Relaxed crystal structures

MgInPTe (Pmn21), relaxed in r2SCAN+rVV10:
{"group": "Pmn2_1", "cell": {"a": 4.263, "b": 7.72, "c": 7.038}, "sites": [["In", "2a", 0, 0.0495, 0], ["P", "2a", 0, 0.0855, 0.3607], ["Mg", "2a", 0, 0.398, 0.4598], ["Te", "2a", 0, 0.3971, 0.8543]]}

KLi3In4Te8 (P-4), relaxed in r2SCAN+rVV10:
{"group": "P-4", "cell": {"a": 6.817, "c": 12.282}, "sites": [["K", "1a", 0, 0, 0], ["Li", "1d", 0.5, 0.5, 0.5], ["Li", "2g", 0, 0.5, 0.2649], ["In", "1b", 0, 0, 0.5], ["In", "1c", 0.5, 0.5, 0], ["In", "2g", 0, 0.5, 0.7419], ["Te", "4h", 0.2743, 0.2788, 0.1459], ["Te", "4h", 0.7566, 0.7512, 0.6204]]}

MgIn4Al2SiP8 (P2), relaxed in r2SCAN+rVV10:
{"group": "P2", "cell": {"a": 5.699, "b": 11.366, "c": 5.646, "beta": 90.04}, "sites": [["Mg", "1a", 0, 0, 0], ["Si", "1c", 0.5, 0.2525, 0], ["Al", "1d", 0.5, 0.4972, 0.5], ["Al", "1b", 0, 0.7459, 0.5], ["In", "1d", 0.5, -0.0029, 0.5], ["In", "1b", 0, 0.2491, 0.5], ["In", "1a", 0, 0.4997, 0], ["In", "1c", 0.5, 0.7484, 0], ["P", "2e", 0.2698, 0.1351, 0.2212], ["P", "2e", 0.719, 0.3719, 0.2398], ["P", "2e", 0.2482, 0.6196, 0.2779], ["P", "2e", 0.7721, 0.8686, 0.2604]]}

ZnIn4Al2SiP8 (P2), relaxed in r2SCAN+rVV10:
{"group": "P2", "cell": {"a": 5.652, "b": 11.204, "c": 5.633, "beta": 89.95}, "sites": [["Zn", "1a", 0, 0, 0], ["Si", "1c", 0.5, 0.247, 0], ["Al", "1d", 0.5, 0.4964, 0.5], ["Al", "1b", 0, 0.7497, 0.5], ["In", "1d", 0.5, -0.0034, 0.5], ["In", "1b", 0, 0.2442, 0.5], ["In", "1a", 0, 0.4992, 0], ["In", "1c", 0.5, 0.7527, 0], ["P", "2e", 0.2602, 0.1275, 0.2142], ["P", "2e", 0.7176, 0.3687, 0.2408], ["P", "2e", 0.2496, 0.6213, 0.2789], ["P", "2e", 0.7812, 0.875, 0.2513]]}

ZnIn8Al6SiP16 (P-4), relaxed in r2SCAN+rVV10:
{"group": "P-4", "cell": {"a": 8.008, "c": 11.241}, "sites": [["Zn", "1a", 0, 0, 0], ["Si", "1c", 0.5, 0.5, 0], ["Al", "2g", 0, 0.5, 0.4983], ["Al", "4h", 0.2554, 0.247, 0.2484], ["In", "2g", 0, 0.5, -0.0086], ["In", "1b", 0, 0, 0.5], ["In", "1d", 0.5, 0.5, 0.5], ["In", "4h", 0.2523, 0.7562, 0.2485], ["P", "4h", 0.2339, 0.0155, 0.1242], ["P", "4h", 0.7297, 0.5117, 0.1205], ["P", "4h", 0.7347, 0.0148, 0.6284], ["P", "4h", 0.2367, 0.5128, 0.6233]]}

ZnIn16Al14SiP32 (P1), relaxed in r2SCAN+rVV10:
{"group": "P1", "cell": {"a": 11.329, "b": 11.334, "c": 11.269, "alpha": 89.99, "beta": 90, "gamma": 90}, "sites": [["Zn", "1a", -0.0027, 0.0011, 0.0009], ["Si", "1a", 0.0022, 0.25, 0.2498], ["Al", "1a", 0.4997, 0, 0.0001], ["Al", "1a", 0.0027, 0.499, 0.001], ["Al", "1a", 0.5003, 0.5003, -0.0002], ["Al", "1a", 0.5002, 0.2499, 0.2499], ["Al", "1a", -0.0018, 0.7505, 0.2494], ["Al", "1a", 0.4998, 0.7506, 0.2498], ["Al", "1a", 0.2489, 0.2475, 0.4991], ["Al", "1a", 0.7516, 0.2528, 0.4987], ["Al", "1a", 0.2502, 0.7499, 0.5003], ["Al", "1a", 0.7498, 0.7507, 0.5005], ["Al", "1a", 0.2495, -0.0019, 0.7511], ["Al", "1a", 0.7503, 0.0022, 0.75], ["Al", "1a", 0.25, 0.4998, 0.7498], ["Al", "1a", 0.7504, 0.5005, 0.751], ["In", "1a", 0.2486, 0.251, 0.0023], ["In", "1a", 0.7509, 0.2461, -0.002], ["In", "1a", 0.249, 0.7518, -0.0029], ["In", "1a", 0.7515, 0.7516, 0.0017], ["In", "1a", 0.2481, 0.0019, 0.2508], ["In", "1a", 0.7519, -0.0021, 0.2467], ["In", "1a", 0.25, 0.5006, 0.2475], ["In", "1a", 0.75, 0.5003, 0.2512], ["In", "1a", 0.0021, -0.0005, 0.5001], ["In", "1a", 0.4999, 0, 0.4999], ["In", "1a", -0.002, 0.5011, 0.5008], ["In", "1a", 0.5002, 0.5005, 0.5007], ["In", "1a", -0.002, 0.2483, 0.7512], ["In", "1a", 0.5, 0.2499, 0.7496], ["In", "1a", 0.0019, 0.752, 0.7528], ["In", "1a", 0.5001, 0.7504, 0.7508], ["P", "1a", 0.1065, 0.1299, 0.1298], ["P", "1a", 0.6114, 0.1248, 0.1256], ["P", "1a", 0.1115, 0.6261, 0.1248], ["P", "1a", 0.6117, 0.6248, 0.1248], ["P", "1a", 0.3896, 0.3752, 0.1251], ["P", "1a", 0.8924, 0.3699, 0.1295], ["P", "1a", 0.387, 0.8759, 0.1253], ["P", "1a", 0.8899, 0.8746, 0.1252], ["P", "1a", 0.125, 0.3878, 0.8744], ["P", "1a", 0.6257, 0.3886, 0.876], ["P", "1a", 0.1247, 0.8914, 0.8768], ["P", "1a", 0.6254, 0.8893, 0.875], ["P", "1a", 0.3738, 0.1119, 0.876], ["P", "1a", 0.875, 0.1107, 0.8743], ["P", "1a", 0.3751, 0.6108, 0.8749], ["P", "1a", 0.8756, 0.6104, 0.877], ["P", "1a", 0.3598, 0.3747, 0.6233], ["P", "1a", 0.8616, 0.3756, 0.6255], ["P", "1a", 0.3618, 0.8751, 0.6248], ["P", "1a", 0.8614, 0.8758, 0.6249], ["P", "1a", 0.1387, 0.1249, 0.6259], ["P", "1a", 0.6398, 0.1258, 0.6223], ["P", "1a", 0.1383, 0.6246, 0.6247], ["P", "1a", 0.639, 0.6254, 0.6258], ["P", "1a", 0.3753, 0.1388, 0.3749], ["P", "1a", 0.8801, 0.1425, 0.3701], ["P", "1a", 0.3746, 0.638, 0.375], ["P", "1a", 0.8746, 0.6389, 0.3754], ["P", "1a", 0.1205, 0.3592, 0.3715], ["P", "1a", 0.6247, 0.3617, 0.3748], ["P", "1a", 0.125, 0.8604, 0.3745], ["P", "1a", 0.6253, 0.8623, 0.3751]]}

ZnIn10Al8SiP20 (P1), relaxed in r2SCAN+rVV10:
{"group": "P1", "cell": {"a": 10.577, "b": 10.571, "c": 10.576, "alpha": 73.56, "beta": 115.68, "gamma": 73.51}, "sites": [["Zn", "1a", 0.0001, 0.0039, -0.0004], ["Si", "1a", 0.353, 0.097, 0.0515], ["Al", "1a", 0.3999, 0.401, 0.196], ["Al", "1a", 0.7977, 0.8004, 0.4002], ["Al", "1a", 0.2038, 0.1955, 0.6044], ["Al", "1a", 0.6008, 0.599, 0.8001], ["Al", "1a", 0.7528, 0.4984, 0.251], ["Al", "1a", 0.1479, 0.9011, 0.4502], ["Al", "1a", 0.5504, 0.3024, 0.6454], ["Al", "1a", 0.9483, 0.7009, 0.8525], ["In", "1a", 0.3041, 0.8023, 0.9034], ["In", "1a", 0.7008, 0.2024, 0.0986], ["In", "1a", 0.0964, 0.6027, 0.2953], ["In", "1a", 0.5005, -0.0032, 0.4989], ["In", "1a", 0.8997, 0.3957, 0.7036], ["In", "1a", 0.4532, 0.6999, 0.3495], ["In", "1a", 0.8486, 0.102, 0.5508], ["In", "1a", 0.2501, 0.5025, 0.7514], ["In", "1a", 0.652, 0.8998, 0.9464], ["In", "1a", 0.0475, 0.2956, 0.1519], ["P", "1a", 0.2684, 0.9237, 0.0707], ["P", "1a", 0.6637, 0.3169, 0.2683], ["P", "1a", 0.0614, 0.7168, 0.4679], ["P", "1a", 0.4638, 0.118, 0.6655], ["P", "1a", 0.8659, 0.5146, 0.8718], ["P", "1a", 0.9853, 0.0808, 0.1824], ["P", "1a", 0.3826, 0.4857, 0.3751], ["P", "1a", 0.7863, 0.8835, 0.581], ["P", "1a", 0.1933, 0.2771, 0.7918], ["P", "1a", 0.5886, 0.6825, 0.9814], ["P", "1a", 0.9317, 0.8085, 0.0138], ["P", "1a", 0.3302, 0.202, 0.2072], ["P", "1a", 0.7356, 0.6021, 0.4173], ["P", "1a", 0.1307, 0.0043, 0.6167], ["P", "1a", 0.5287, 0.4061, 0.8111], ["P", "1a", 0.8187, 0.1941, 0.7356], ["P", "1a", 0.218, 0.5991, 0.9355], ["P", "1a", 0.6119, 0.9988, 0.1312], ["P", "1a", 0.0239, 0.392, 0.341], ["P", "1a", 0.4183, 0.7929, 0.5354]]}
